Relaxed crystal structures

Cs2(ClO4)I (I-42m), relaxed in r2SCAN:
{"group": "I-42m", "cell": {"a": 6.895, "c": 9.476}, "sites": [["Cl", "2a", 0, 0, 0], ["I", "2b", 0, 0, 0.5], ["Cs", "4d", 0, 0.5, 0.25], ["O", "8i", 0.1218, 0.1218, 0.0875]]}

Cs2(ClO4)Br (I-42m), relaxed in r2SCAN:
{"group": "I-42m", "cell": {"a": 6.8, "c": 9.273}, "sites": [["Cl", "2a", 0, 0, 0], ["Br", "2b", 0, 0, 0.5], ["Cs", "4d", 0, 0.5, 0.25], ["O", "8i", 0.1235, 0.1235, 0.0891]]}

KNa(NO2)2 (Pmm2), relaxed in r2SCAN:
{"group": "Pmm2", "cell": {"a": 3.767, "b": 5.558, "c": 6.061}, "sites": [["Na", "1a", 0, 0, 0.6], ["N", "1a", 0, 0, 0.0906], ["O", "2g", 0, 0.1895, -0.0222], ["K", "1d", 0.5, 0.5, 0.1036], ["N", "1d", 0.5, 0.5, 0.6368], ["O", "2h", 0.5, 0.3082, 0.5255]]}

CsKO2 (P63/mmc), relaxed in r2SCAN:
{"group": "P6_3/mmc", "cell": {"a": 4.379, "c": 10.503}, "sites": [["Cs", "2a", 0, 0, 0], ["K", "2c", "1/3", "2/3", 0.25], ["O", "4f", "1/3", "2/3", 0.6775]]}

Cs2RbK(O2)2 (P-6m2), relaxed in r2SCAN:
{"group": "P-6m2", "cell": {"a": 4.499, "c": 10.31}, "sites": [["K", "1c", "1/3", "2/3", 0], ["Rb", "1f", "2/3", "1/3", 0.5], ["Cs", "2g", 0, 0, 0.2488], ["O", "2i", "2/3", "1/3", 0.0739], ["O", "2h", "1/3", "2/3", 0.4261]]}

CsRbK2(O2)2 (P-3m1), relaxed in r2SCAN:
{"group": "P-3m1", "cell": {"a": 4.354, "c": 10.054}, "sites": [["Cs", "1a", 0, 0, 0], ["Rb", "1b", 0, 0, 0.5], ["K", "2d", "1/3", "2/3", 0.2637], ["O", "2d", "1/3", "2/3", 0.813], ["O", "2d", "1/3", "2/3", 0.6612]]}

CsRbNa2(O2)2 (P-3m1), relaxed in r2SCAN:
{"group": "P-3m1", "cell": {"a": 3.875, "c": 10.822}, "sites": [["Cs", "1a", 0, 0, 0], ["Rb", "1b", 0, 0, 0.5], ["Na", "2d", "1/3", "2/3", 0.2596], ["O", "2d", "1/3", "2/3", 0.8104], ["O", "2d", "1/3", "2/3", 0.6691]]}
